Relaxed structures from a DFT study of SiH3(OH) adsorbed on bare Cu(111)

They can include metastable forms and reference structures, such as a clean host or a free molecule. Learned potentials proposed many of the starting structures, and made any amorphous part.

A slab (64 Cu, 4 H, 1 O and 1 Si atoms), relaxed in r2SCAN+rVV10 with the first 32 atoms held:
70
Lattice="10.07 0 0 -5.035 8.7209 0 0 0 27" pbc="T T F"
Cu 0 1.454 5
Cu 2.518 1.454 5
Cu 5.035 1.454 5
Cu 7.553 1.454 5
Cu -1.259 3.634 5
Cu 1.259 3.634 5
Cu 3.776 3.634 5
Cu 6.294 3.634 5
Cu -2.518 5.814 5
Cu 0 5.814 5
Cu 2.518 5.814 5
Cu 5.035 5.814 5
Cu -3.776 7.994 5
Cu -1.259 7.994 5
Cu 1.259 7.994 5
Cu 3.776 7.994 5
Cu 1.259 0.727 7.056
Cu 3.776 0.727 7.056
Cu 6.294 0.727 7.056
Cu 8.811 0.727 7.056
Cu 0 2.907 7.056
Cu 2.518 2.907 7.056
Cu 5.035 2.907 7.056
Cu 7.553 2.907 7.056
Cu -1.259 5.087 7.056
Cu 1.259 5.087 7.056
Cu 3.776 5.087 7.056
Cu 6.294 5.087 7.056
Cu -2.518 7.267 7.056
Cu 0 7.267 7.056
Cu 2.518 7.267 7.056
Cu 5.035 7.267 7.056
Cu 2.48 0.028 9.099
Cu 4.998 0.02 9.091
Cu 7.516 0.019 9.098
Cu 10.034 0.019 9.089
Cu 1.227 2.208 9.118
Cu 3.736 2.209 9.12
Cu 6.259 2.205 9.094
Cu 8.779 2.206 9.091
Cu -0.026 4.377 9.103
Cu 2.48 4.371 9.135
Cu 4.988 4.38 9.105
Cu 7.517 4.386 9.086
Cu -1.297 6.562 9.083
Cu 1.223 6.558 9.09
Cu 3.742 6.562 9.092
Cu 6.259 6.563 9.083
Cu -0.079 1.457 11.104
Cu 5.014 1.459 11.108
Cu 7.505 1.478 11.129
Cu -1.328 3.66 11.118
Cu 6.261 3.667 11.117
Cu -2.569 5.85 11.117
Cu -0.065 5.875 11.111
Cu 2.466 5.88 11.119
Cu 4.998 5.873 11.11
Cu -3.834 8.019 11.117
Cu -1.304 8.016 11.119
Cu 1.212 8.024 11.129
Cu 3.725 8.025 11.133
Cu 2.47 1.436 11.154
Cu 1.171 3.68 11.195
Cu 3.755 3.681 11.197
H 0.827 3.589 12.764
H 4.082 3.563 12.78
Si 2.463 3.467 13.131
O 2.524 1.872 13.624
H 1.696 1.474 13.915
H 2.449 4.42 14.264

A slab (64 Cu, 4 H, 1 O and 1 Si atoms), relaxed in r2SCAN+rVV10 with the first 32 atoms held:
70
Lattice="10.07 0 0 -5.035 8.7209 0 0 0 27" pbc="T T F"
Cu 0 1.454 5
Cu 2.518 1.454 5
Cu 5.035 1.454 5
Cu 7.553 1.454 5
Cu -1.259 3.634 5
Cu 1.259 3.634 5
Cu 3.776 3.634 5
Cu 6.294 3.634 5
Cu -2.518 5.814 5
Cu 0 5.814 5
Cu 2.518 5.814 5
Cu 5.035 5.814 5
Cu -3.776 7.994 5
Cu -1.259 7.994 5
Cu 1.259 7.994 5
Cu 3.776 7.994 5
Cu 1.259 0.727 7.056
Cu 3.776 0.727 7.056
Cu 6.294 0.727 7.056
Cu 8.811 0.727 7.056
Cu 0 2.907 7.056
Cu 2.518 2.907 7.056
Cu 5.035 2.907 7.056
Cu 7.553 2.907 7.056
Cu -1.259 5.087 7.056
Cu 1.259 5.087 7.056
Cu 3.776 5.087 7.056
Cu 6.294 5.087 7.056
Cu -2.518 7.267 7.056
Cu 0 7.267 7.056
Cu 2.518 7.267 7.056
Cu 5.035 7.267 7.056
Cu 2.478 0.019 9.086
Cu 4.997 0.021 9.094
Cu 7.517 0.022 9.095
Cu 10.033 0.02 9.091
Cu 1.22 2.211 9.11
Cu 3.739 2.2 9.092
Cu 6.257 2.203 9.098
Cu 8.775 2.199 9.09
Cu -0.029 4.386 9.13
Cu 2.472 4.378 9.113
Cu 5.001 4.384 9.09
Cu 7.513 4.383 9.083
Cu -1.29 6.558 9.105
Cu 1.213 6.558 9.114
Cu 3.741 6.563 9.092
Cu 6.255 6.565 9.086
Cu -0.059 1.469 11.115
Cu 2.479 1.466 11.116
Cu 4.99 1.482 11.129
Cu 7.501 1.48 11.134
Cu -1.339 3.647 11.098
Cu 3.753 3.655 11.107
Cu 6.245 3.663 11.134
Cu -2.587 5.839 11.104
Cu 4.991 5.843 11.125
Cu 2.488 5.854 11.117
Cu -3.825 8.02 11.123
Cu -1.315 8.035 11.116
Cu 1.215 8.04 11.118
Cu 3.73 8.023 11.128
Cu 1.22 3.645 11.195
Cu -0.06 5.865 11.177
H 1.208 3.439 12.969
O -0.119 5.679 13.491
H -1.018 5.35 13.611
H 2.375 5.493 13.742
Si 1.149 4.677 13.869
H 0.982 4.136 15.241

A slab (64 Cu, 4 H, 1 O and 1 Si atoms), relaxed in r2SCAN+rVV10 with the first 32 atoms held:
70
Lattice="10.07 0 0 -5.035 8.7209 0 0 0 27" pbc="T T F"
Cu 0 1.454 5
Cu 2.518 1.454 5
Cu 5.035 1.454 5
Cu 7.553 1.454 5
Cu -1.259 3.634 5
Cu 1.259 3.634 5
Cu 3.776 3.634 5
Cu 6.294 3.634 5
Cu -2.518 5.814 5
Cu 0 5.814 5
Cu 2.518 5.814 5
Cu 5.035 5.814 5
Cu -3.776 7.994 5
Cu -1.259 7.994 5
Cu 1.259 7.994 5
Cu 3.776 7.994 5
Cu 1.259 0.727 7.056
Cu 3.776 0.727 7.056
Cu 6.294 0.727 7.056
Cu 8.811 0.727 7.056
Cu 0 2.907 7.056
Cu 2.518 2.907 7.056
Cu 5.035 2.907 7.056
Cu 7.553 2.907 7.056
Cu -1.259 5.087 7.056
Cu 1.259 5.087 7.056
Cu 3.776 5.087 7.056
Cu 6.294 5.087 7.056
Cu -2.518 7.267 7.056
Cu 0 7.267 7.056
Cu 2.518 7.267 7.056
Cu 5.035 7.267 7.056
Cu 2.479 0.019 9.092
Cu 5 0.015 9.093
Cu 7.52 0.02 9.087
Cu 10.035 0.02 9.084
Cu 1.223 2.213 9.109
Cu 3.74 2.197 9.104
Cu 6.263 2.208 9.114
Cu 8.775 2.205 9.105
Cu -0.039 4.392 9.141
Cu 2.49 4.373 9.065
Cu 5.009 4.378 9.115
Cu 7.521 4.381 9.069
Cu -1.285 6.544 9.143
Cu 1.212 6.554 9.11
Cu 3.732 6.554 9.099
Cu 6.268 6.556 9.104
Cu -0.043 1.477 11.122
Cu 2.472 1.475 11.133
Cu 4.991 1.478 11.13
Cu 7.513 1.457 11.133
Cu 3.746 3.647 11.136
Cu 2.483 5.807 11.126
Cu 4.97 5.854 11.129
Cu -3.83 8.023 11.125
Cu -1.319 8.047 11.119
Cu 1.226 8.047 11.11
Cu 3.732 8.018 11.12
Cu -1.325 3.645 11.151
Cu 1.25 3.659 11.16
Cu 6.249 3.652 11.179
Cu -2.591 5.829 11.171
Cu -0.055 5.89 11.254
H 7.488 4.37 12.108
H -0.163 5.938 12.946
Si 1.199 5.09 13.112
H 2.716 6.639 13.711
H 0.725 3.984 13.98
O 2.192 5.94 14.116

A slab (64 Cu, 4 H, 1 O and 1 Si atoms), relaxed in rev-vdW-DF2 with the first 32 atoms held:
70
Lattice="10.204 0 0 -5.102 8.8369 0 0 0 27.3591" pbc="T T F"
Cu 0 1.473 5.066
Cu 2.551 1.473 5.066
Cu 5.102 1.473 5.066
Cu 7.653 1.473 5.066
Cu -1.276 3.682 5.066
Cu 1.276 3.682 5.066
Cu 3.826 3.682 5.066
Cu 6.378 3.682 5.066
Cu -2.551 5.891 5.066
Cu 0 5.891 5.066
Cu 2.551 5.891 5.066
Cu 5.102 5.891 5.066
Cu -3.826 8.1 5.066
Cu -1.276 8.1 5.066
Cu 1.276 8.1 5.066
Cu 3.826 8.1 5.066
Cu 1.276 0.737 7.15
Cu 3.826 0.737 7.15
Cu 6.378 0.737 7.15
Cu 8.928 0.737 7.15
Cu 0 2.946 7.15
Cu 2.551 2.946 7.15
Cu 5.102 2.946 7.15
Cu 7.653 2.946 7.15
Cu -1.276 5.155 7.15
Cu 1.276 5.155 7.15
Cu 3.826 5.155 7.15
Cu 6.378 5.155 7.15
Cu -2.551 7.364 7.15
Cu 0 7.364 7.15
Cu 2.552 7.364 7.15
Cu 5.102 7.364 7.15
Cu 2.512 0.019 9.205
Cu 5.072 0.022 9.206
Cu 7.618 0.02 9.207
Cu 10.166 0.019 9.207
Cu 1.237 2.228 9.208
Cu 3.79 2.229 9.217
Cu 6.345 2.228 9.21
Cu 8.892 2.223 9.196
Cu 2.515 4.441 9.216
Cu 5.069 4.441 9.215
Cu -0.034 4.456 9.225
Cu 7.614 4.456 9.226
Cu 1.226 6.644 9.23
Cu 6.356 6.642 9.233
Cu 3.792 6.651 9.206
Cu -1.312 6.638 9.257
Cu -1.323 3.67 11.226
Cu -1.324 8.18 11.242
Cu -0.05 1.5 11.275
Cu 2.502 1.506 11.277
Cu 5.057 1.506 11.278
Cu 7.607 1.499 11.276
Cu 1.243 3.686 11.261
Cu 3.78 3.706 11.279
Cu 6.314 3.687 11.261
Cu 2.517 5.919 11.267
Cu 5.04 5.914 11.269
Cu 3.779 8.131 11.27
Cu -3.883 8.153 11.261
Cu 1.238 8.15 11.259
Cu -2.613 5.915 11.36
Cu -0.036 5.916 11.357
H -2.872 6.006 12.961
H 0.233 6.012 12.957
Si -1.318 5.799 13.464
H -1.306 3.559 13.816
O -1.315 4.391 14.324
H -1.32 6.892 14.47

A slab (64 Cu, 4 H, 1 O and 1 Si atoms), relaxed in vdW-DF2 with the first 32 atoms held:
70
Lattice="10.6168 0 0 -5.3084 9.1944 0 0 0 28.4661" pbc="T T F"
Cu 0 1.533 5.271
Cu 2.655 1.533 5.271
Cu 5.308 1.533 5.271
Cu 7.963 1.533 5.271
Cu -1.327 3.831 5.271
Cu 1.327 3.831 5.271
Cu 3.981 3.831 5.271
Cu 6.636 3.831 5.271
Cu -2.655 6.13 5.271
Cu 0 6.13 5.271
Cu 2.655 6.13 5.271
Cu 5.308 6.13 5.271
Cu -3.981 8.428 5.271
Cu -1.327 8.428 5.271
Cu 1.327 8.428 5.271
Cu 3.981 8.428 5.271
Cu 1.327 0.766 7.439
Cu 3.981 0.766 7.439
Cu 6.636 0.766 7.439
Cu 9.289 0.766 7.439
Cu 0 3.065 7.439
Cu 2.655 3.065 7.439
Cu 5.308 3.065 7.439
Cu 7.963 3.065 7.439
Cu -1.327 5.363 7.439
Cu 1.327 5.363 7.439
Cu 3.981 5.363 7.439
Cu 6.636 5.363 7.439
Cu -2.655 7.662 7.439
Cu 0 7.662 7.439
Cu 2.655 7.662 7.439
Cu 5.308 7.662 7.439
Cu 2.631 0.014 9.588
Cu 5.287 0.014 9.587
Cu 7.939 0.013 9.589
Cu 10.593 0.013 9.588
Cu 1.304 2.312 9.589
Cu 3.958 2.312 9.59
Cu 6.613 2.311 9.587
Cu 9.267 2.308 9.58
Cu -0.02 4.612 9.583
Cu 2.632 4.611 9.589
Cu 5.285 4.61 9.589
Cu 7.938 4.613 9.584
Cu -1.35 6.909 9.591
Cu 1.305 6.91 9.589
Cu 3.958 6.91 9.588
Cu 6.612 6.91 9.591
Cu -0.025 1.548 11.745
Cu 2.631 1.546 11.743
Cu 5.287 1.546 11.743
Cu 7.942 1.548 11.744
Cu -1.349 3.838 11.716
Cu 1.304 3.844 11.742
Cu 3.959 3.844 11.743
Cu 6.614 3.842 11.74
Cu -2.68 6.143 11.745
Cu -0.02 6.141 11.742
Cu 2.632 6.143 11.743
Cu 5.283 6.143 11.741
Cu -4.006 8.445 11.74
Cu -1.349 8.444 11.736
Cu 1.305 8.443 11.742
Cu 3.958 8.442 11.743
H -1.725 3.417 14.372
H -2.633 6.189 14.712
H -0.264 5.916 14.919
O -1.751 3.791 15.267
Si -1.572 5.441 15.44
H -1.672 5.695 16.888

A slab (64 Cu, 4 H, 1 O and 1 Si atoms), relaxed in RPBE with the first 32 atoms held:
70
Lattice="10.3882 0 0 -5.1941 8.9965 0 0 0 27.8532" pbc="T T F"
Cu 0 1.5 5.158
Cu 2.598 1.5 5.158
Cu 5.194 1.5 5.158
Cu 7.792 1.5 5.158
Cu -1.299 3.749 5.158
Cu 1.299 3.749 5.158
Cu 3.895 3.749 5.158
Cu 6.493 3.749 5.158
Cu -2.598 5.998 5.158
Cu 0 5.998 5.158
Cu 2.598 5.998 5.158
Cu 5.194 5.998 5.158
Cu -3.895 8.247 5.158
Cu -1.299 8.247 5.158
Cu 1.299 8.247 5.158
Cu 3.895 8.247 5.158
Cu 1.299 0.75 7.279
Cu 3.895 0.75 7.279
Cu 6.493 0.75 7.279
Cu 9.089 0.75 7.279
Cu 0 2.999 7.279
Cu 2.598 2.999 7.279
Cu 5.194 2.999 7.279
Cu 7.792 2.999 7.279
Cu -1.299 5.248 7.279
Cu 1.299 5.248 7.279
Cu 3.895 5.248 7.279
Cu 6.493 5.248 7.279
Cu -2.598 7.497 7.279
Cu 0 7.497 7.279
Cu 2.598 7.497 7.279
Cu 5.194 7.497 7.279
Cu 2.563 0.02 9.38
Cu 5.16 0.02 9.38
Cu 7.756 0.02 9.38
Cu 10.354 0.02 9.38
Cu 1.264 2.269 9.381
Cu 3.861 2.269 9.38
Cu 6.458 2.269 9.38
Cu 9.055 2.269 9.38
Cu -0.034 4.518 9.377
Cu 2.562 4.518 9.381
Cu 5.16 4.518 9.38
Cu 7.756 4.518 9.379
Cu -1.334 6.768 9.377
Cu 1.264 6.768 9.378
Cu 3.861 6.767 9.381
Cu 6.458 6.767 9.381
Cu -0.042 1.523 11.472
Cu 2.555 1.523 11.472
Cu 5.152 1.523 11.472
Cu 7.749 1.524 11.472
Cu -1.34 3.775 11.47
Cu 1.254 3.774 11.474
Cu 3.854 3.773 11.472
Cu 6.452 3.773 11.472
Cu -2.636 6.021 11.473
Cu -0.043 6.021 11.468
Cu 2.554 6.022 11.473
Cu 5.153 6.022 11.472
Cu -3.937 8.27 11.472
Cu -1.34 8.269 11.472
Cu 1.256 8.27 11.472
Cu 3.853 8.271 11.472
H -0.825 5.074 14.47
O -0.752 4.877 15.416
H -2.328 6.783 16.305
H 0.054 7.235 16.252
Si -0.972 6.163 16.463
H -0.831 5.589 17.831

The free adsorbate (4 H, 1 O and 1 Si atoms), relaxed in rev-vdW-DF2:
6
pbc="F F F"
O 1.186 -0.405 0.289
Si -0.4 0.013 0.036
H 1.861 0.022 -0.257
H -1.174 -0.773 1.03
H -0.627 1.474 0.248
H -0.847 -0.331 -1.347

The free adsorbate (4 H, 1 O and 1 Si atoms), relaxed in vdW-DF2:
6
pbc="F F F"
O 1.192 -0.404 0.288
Si -0.407 0.015 0.035
H 1.871 0.018 -0.254
H -1.172 -0.767 1.023
H -0.633 1.464 0.245
H -0.852 -0.327 -1.337

The free adsorbate (4 H, 1 O and 1 Si atoms), relaxed in RPBE:
6
pbc="F F F"
O 1.198 -0.411 0.295
Si -0.399 0.013 0.036
H 1.859 0.025 -0.26
H -1.178 -0.775 1.033
H -0.629 1.479 0.247
H -0.85 -0.331 -1.352

A slab (64 Cu, 4 H, 1 O and 1 Si atoms), relaxed in rev-vdW-DF2 with the first 32 atoms held:
70
Lattice="10.204 0 0 -5.102 8.8369 0 0 0 27.3591" pbc="T T F"
Cu 0 1.473 5.066
Cu 2.551 1.473 5.066
Cu 5.102 1.473 5.066
Cu 7.653 1.473 5.066
Cu -1.276 3.682 5.066
Cu 1.276 3.682 5.066
Cu 3.826 3.682 5.066
Cu 6.378 3.682 5.066
Cu -2.551 5.891 5.066
Cu 0 5.891 5.066
Cu 2.551 5.891 5.066
Cu 5.102 5.891 5.066
Cu -3.826 8.1 5.066
Cu -1.276 8.1 5.066
Cu 1.276 8.1 5.066
Cu 3.826 8.1 5.066
Cu 1.276 0.737 7.15
Cu 3.826 0.737 7.15
Cu 6.378 0.737 7.15
Cu 8.928 0.737 7.15
Cu 0 2.946 7.15
Cu 2.551 2.946 7.15
Cu 5.102 2.946 7.15
Cu 7.653 2.946 7.15
Cu -1.276 5.155 7.15
Cu 1.276 5.155 7.15
Cu 3.826 5.155 7.15
Cu 6.378 5.155 7.15
Cu -2.551 7.364 7.15
Cu 0 7.364 7.15
Cu 2.552 7.364 7.15
Cu 5.102 7.364 7.15
Cu 2.514 0.018 9.21
Cu 5.068 0.015 9.21
Cu 7.623 0.019 9.204
Cu 10.171 0.02 9.203
Cu 1.242 2.242 9.228
Cu 3.793 2.225 9.222
Cu 6.349 2.237 9.233
Cu 8.894 2.233 9.222
Cu 2.525 4.43 9.184
Cu 5.08 4.436 9.233
Cu 7.623 4.439 9.186
Cu 1.23 6.64 9.228
Cu 3.782 6.64 9.218
Cu 6.353 6.642 9.222
Cu -0.036 4.45 9.261
Cu -1.299 6.63 9.262
Cu -0.039 1.498 11.27
Cu 2.509 1.494 11.281
Cu 5.061 1.496 11.278
Cu 7.618 1.474 11.28
Cu -1.337 3.692 11.295
Cu 1.27 3.706 11.306
Cu 3.803 3.694 11.281
Cu 6.334 3.698 11.329
Cu -2.622 5.909 11.317
Cu 2.519 5.882 11.276
Cu 5.039 5.931 11.277
Cu -3.877 8.128 11.273
Cu 3.785 8.124 11.268
Cu -1.333 8.153 11.266
Cu 1.246 8.152 11.253
Cu -0.058 5.967 11.399
H 7.596 4.428 12.246
H -0.145 5.984 13.128
Si 1.259 5.21 13.277
H 2.695 6.842 13.911
H 0.862 4.046 14.122
O 2.212 6.096 14.309

A slab (64 Cu, 4 H, 1 O and 1 Si atoms), relaxed in vdW-DF2 with the first 32 atoms held:
70
Lattice="10.6168 0 0 -5.3084 9.1944 0 0 0 28.4661" pbc="T T F"
Cu 0 1.533 5.271
Cu 2.655 1.533 5.271
Cu 5.308 1.533 5.271
Cu 7.963 1.533 5.271
Cu -1.327 3.831 5.271
Cu 1.327 3.831 5.271
Cu 3.981 3.831 5.271
Cu 6.636 3.831 5.271
Cu -2.655 6.13 5.271
Cu 0 6.13 5.271
Cu 2.655 6.13 5.271
Cu 5.308 6.13 5.271
Cu -3.981 8.428 5.271
Cu -1.327 8.428 5.271
Cu 1.327 8.428 5.271
Cu 3.981 8.428 5.271
Cu 1.327 0.766 7.439
Cu 3.981 0.766 7.439
Cu 6.636 0.766 7.439
Cu 9.289 0.766 7.439
Cu 0 3.065 7.439
Cu 2.655 3.065 7.439
Cu 5.308 3.065 7.439
Cu 7.963 3.065 7.439
Cu -1.327 5.363 7.439
Cu 1.327 5.363 7.439
Cu 3.981 5.363 7.439
Cu 6.636 5.363 7.439
Cu -2.655 7.662 7.439
Cu 0 7.662 7.439
Cu 2.655 7.662 7.439
Cu 5.308 7.662 7.439
Cu 7.942 4.611 9.546
Cu 2.629 0.015 9.576
Cu 5.281 0.013 9.575
Cu 7.94 0.012 9.566
Cu 10.593 0.015 9.574
Cu 1.298 2.339 9.612
Cu 3.949 2.307 9.585
Cu 6.615 2.326 9.608
Cu 9.265 2.319 9.595
Cu -0.034 4.622 9.634
Cu 2.613 4.6 9.579
Cu 5.301 4.606 9.6
Cu 1.28 6.898 9.606
Cu 3.956 6.907 9.562
Cu 6.63 6.901 9.596
Cu -1.34 6.882 9.654
Cu -0.032 1.525 11.726
Cu 2.622 1.546 11.744
Cu 7.93 1.504 11.728
Cu 5.272 1.553 11.737
Cu -1.401 3.804 11.743
Cu 3.967 3.838 11.715
Cu 2.67 6.155 11.685
Cu 5.25 6.166 11.735
Cu -4.009 8.443 11.733
Cu 3.954 8.443 11.736
Cu -1.368 8.467 11.726
Cu 1.303 8.477 11.711
Cu 1.284 3.842 11.843
Cu 6.584 3.838 11.811
Cu -2.716 6.153 11.793
Cu -0.001 6.21 11.882
H 7.925 4.609 12.658
H -0.006 6.147 13.768
Si 0.781 4.817 13.952
H 2.906 5.464 14.525
H -0.126 4.023 14.81
O 2.098 5.127 14.939

A slab (64 Cu, 4 H, 1 O and 1 Si atoms), relaxed in RPBE with the first 32 atoms held:
70
Lattice="10.3882 0 0 -5.1941 8.9965 0 0 0 27.8532" pbc="T T F"
Cu 0 1.5 5.158
Cu 2.598 1.5 5.158
Cu 5.194 1.5 5.158
Cu 7.792 1.5 5.158
Cu -1.299 3.749 5.158
Cu 1.299 3.749 5.158
Cu 3.895 3.749 5.158
Cu 6.493 3.749 5.158
Cu -2.598 5.998 5.158
Cu 0 5.998 5.158
Cu 2.598 5.998 5.158
Cu 5.194 5.998 5.158
Cu -3.895 8.247 5.158
Cu -1.299 8.247 5.158
Cu 1.299 8.247 5.158
Cu 3.895 8.247 5.158
Cu 1.299 0.75 7.279
Cu 3.895 0.75 7.279
Cu 6.493 0.75 7.279
Cu 9.089 0.75 7.279
Cu 0 2.999 7.279
Cu 2.598 2.999 7.279
Cu 5.194 2.999 7.279
Cu 7.792 2.999 7.279
Cu -1.299 5.248 7.279
Cu 1.299 5.248 7.279
Cu 3.895 5.248 7.279
Cu 6.493 5.248 7.279
Cu -2.598 7.497 7.279
Cu 0 7.497 7.279
Cu 2.598 7.497 7.279
Cu 5.194 7.497 7.279
Cu 7.763 4.521 9.343
Cu 2.562 0.021 9.371
Cu 5.162 0.017 9.373
Cu 7.761 0.02 9.366
Cu 10.356 0.023 9.365
Cu 1.268 2.287 9.392
Cu 3.863 2.268 9.384
Cu 6.465 2.28 9.396
Cu 9.054 2.276 9.385
Cu -0.035 4.533 9.431
Cu 2.57 4.515 9.354
Cu 5.174 4.519 9.395
Cu -1.318 6.75 9.433
Cu 1.254 6.76 9.395
Cu 3.845 6.76 9.387
Cu 6.47 6.763 9.386
Cu 1.27 8.303 11.447
Cu -0.037 1.532 11.463
Cu 2.557 1.524 11.473
Cu 5.155 1.527 11.47
Cu 7.757 1.502 11.472
Cu -1.364 3.764 11.496
Cu 1.293 3.779 11.508
Cu 3.877 3.764 11.472
Cu 6.455 3.769 11.526
Cu -2.666 6.013 11.516
Cu 2.562 5.992 11.503
Cu 5.131 6.042 11.47
Cu -3.944 8.277 11.464
Cu -1.355 8.303 11.459
Cu 3.859 8.279 11.457
Cu -0.053 6.074 11.618
H 7.73 4.511 12.43
H -0.14 6.05 13.378
Si 1.34 5.448 13.523
H 1.065 4.2 14.301
H 2.579 7.179 14.288
O 2.153 6.387 14.652
